Relaxed surfaces of Ni6GaTe2 (Cmmm)

Miller indices refer to the conventional cell with roughly a = 5.2 Å, b = 19.0 Å, c = 5.2 Å. A slab's termination, or an adsorbate's site, needn't be the most stable one. Unless it was free, the lattice is the bulk crystal's, which may come from another functional.

A (010) slab with CO2H added as an adsorbate (1 C, 4 Ga, 1 H, 24 Ni, 2 O and 8 Te atoms), relaxed in RPBE with the first 22 atoms held:
40
Lattice="7.5547 0 0 -0.01 7.5547 0 0 0 21.3109" pbc="T T F"
Te 1.886 1.889 5.866
Te 5.663 1.889 5.866
Te 1.881 5.666 5.866
Te 5.659 5.666 5.866
Ni 0 0 6.013
Ni 3.772 3.777 6.013
Ni 1.904 0 7.669
Ni 5.651 0 7.669
Ni -0.003 1.904 7.669
Ni 3.775 1.873 7.669
Ni 1.868 3.778 7.669
Ni 5.676 3.777 7.669
Ni -0.007 5.651 7.669
Ni 3.77 5.681 7.669
Ni 0 0 9.405
Ni 3.777 0 9.405
Ga 1.886 1.889 9.405
Ga 5.664 1.889 9.405
Ni -0.005 3.777 9.405
Ni 3.772 3.777 9.405
Ga 1.881 5.666 9.405
Ga 5.659 5.666 9.405
Ni 3.776 1.863 11.112
Ni 1.858 3.778 11.108
Ni 5.686 3.777 11.11
Ni 3.769 5.692 11.112
Ni 1.861 0 11.166
Ni 5.7 0 11.183
Ni 7.55 1.857 11.164
Ni 7.545 5.698 11.164
Ni 3.769 3.777 12.764
Te 1.895 1.907 12.914
Te 5.648 1.915 12.914
Te 1.89 5.648 12.914
Te 5.643 5.639 12.913
Ni 0.021 0 13.167
C 7.504 7.552 15.118
O 1.203 0.01 15.735
O 6.489 7.542 15.797
H 1.025 0.007 16.702

A (010) slab with CO2H added as an adsorbate (1 C, 4 Ga, 1 H, 24 Ni, 2 O and 8 Te atoms), relaxed in RPBE with the first 22 atoms held:
40
Lattice="7.5547 0 0 -0.01 7.5547 0 0 0 21.3109" pbc="T T F"
Te 1.886 1.889 5.866
Te 5.663 1.889 5.866
Te 1.881 5.666 5.866
Te 5.659 5.666 5.866
Ni 0 0 6.013
Ni 3.772 3.777 6.013
Ni 1.904 0 7.669
Ni 5.651 0 7.669
Ni -0.003 1.904 7.669
Ni 3.775 1.873 7.669
Ni 1.868 3.778 7.669
Ni 5.676 3.777 7.669
Ni -0.007 5.651 7.669
Ni 3.77 5.681 7.669
Ni 0 0 9.405
Ni 3.777 0 9.405
Ga 1.886 1.889 9.405
Ga 5.664 1.889 9.405
Ni -0.005 3.777 9.405
Ni 3.772 3.777 9.405
Ga 1.881 5.666 9.405
Ga 5.659 5.666 9.405
Ni 5.613 0.002 11.087
Ni -0.001 1.954 11.091
Ni -0.004 5.6 11.091
Ni 1.931 7.554 11.087
Ni 3.772 1.901 11.179
Ni 1.915 3.778 11.156
Ni 5.632 3.777 11.176
Ni 3.764 5.654 11.178
Ni 0.013 0 12.695
Te 5.699 1.831 12.945
Te 5.689 5.725 12.938
Te 1.851 1.85 12.967
Te 1.842 5.707 12.973
Ni 0.012 3.777 13.096
C 7.331 3.784 15.07
H 1.676 3.722 15.371
O 6.228 3.82 15.583
O 0.866 3.749 15.911

A (010) slab (4 Ga, 24 Ni and 8 Te atoms), relaxed in RPBE with the first 22 atoms held:
36
Lattice="7.5547 0 0 -0.01 7.5547 0 0 0 21.3109" pbc="T T F"
Te 1.886 1.889 5.866
Te 5.663 1.889 5.866
Te 1.881 5.666 5.866
Te 5.659 5.666 5.866
Ni 0 0 6.013
Ni 3.772 3.777 6.013
Ni 1.904 0 7.669
Ni 5.651 0 7.669
Ni -0.003 1.904 7.669
Ni 3.775 1.873 7.669
Ni 1.868 3.778 7.669
Ni 5.676 3.777 7.669
Ni -0.007 5.651 7.669
Ni 3.77 5.681 7.669
Ni 0 0 9.405
Ni 3.777 0 9.405
Ga 1.886 1.889 9.405
Ga 5.664 1.889 9.405
Ni -0.005 3.777 9.405
Ni 3.772 3.777 9.405
Ga 1.881 5.666 9.405
Ga 5.659 5.666 9.405
Ni 1.898 0 11.143
Ni 5.657 0 11.143
Ni -0.003 1.898 11.143
Ni 3.775 1.876 11.141
Ni 1.871 3.778 11.141
Ni 5.673 3.777 11.141
Ni -0.007 5.657 11.143
Ni 3.77 5.678 11.141
Ni 0 0 12.813
Ni 3.772 3.777 12.803
Te 1.887 1.889 12.946
Te 5.663 1.889 12.946
Te 1.881 5.666 12.946
Te 5.658 5.666 12.946

A (010) slab with CO2H added as an adsorbate (1 C, 4 Ga, 1 H, 24 Ni, 2 O and 8 Te atoms), relaxed in RPBE with the first 22 atoms held:
40
Lattice="7.5547 0 0 -0.01 7.5547 0 0 0 21.3109" pbc="T T F"
Te 1.886 1.889 5.866
Te 5.663 1.889 5.866
Te 1.881 5.666 5.866
Te 5.659 5.666 5.866
Ni 0 0 6.013
Ni 3.772 3.777 6.013
Ni 1.904 0 7.669
Ni 5.651 0 7.669
Ni -0.003 1.904 7.669
Ni 3.775 1.873 7.669
Ni 1.868 3.778 7.669
Ni 5.676 3.777 7.669
Ni -0.007 5.651 7.669
Ni 3.77 5.681 7.669
Ni 0 0 9.405
Ni 3.777 0 9.405
Ga 1.886 1.889 9.405
Ga 5.664 1.889 9.405
Ni -0.005 3.777 9.405
Ni 3.772 3.777 9.405
Ga 1.881 5.666 9.405
Ga 5.659 5.666 9.405
Ni 1.922 0 11.11
Ni 5.632 0.001 11.11
Ni -0.003 1.921 11.096
Ni -0.007 5.63 11.111
Ni 3.775 1.924 11.172
Ni 1.918 3.78 11.169
Ni 5.626 3.78 11.169
Ni 3.77 5.624 11.177
Ni 0 0.003 12.75
Te 1.855 1.865 12.902
Te 5.696 1.864 12.902
Te 1.852 5.697 12.917
Te 5.688 5.698 12.917
Ni 3.772 3.759 13.082
O 3.775 3.822 15.043
O 3.759 1.564 15.415
C 3.769 2.753 15.781
H 3.773 2.992 16.869
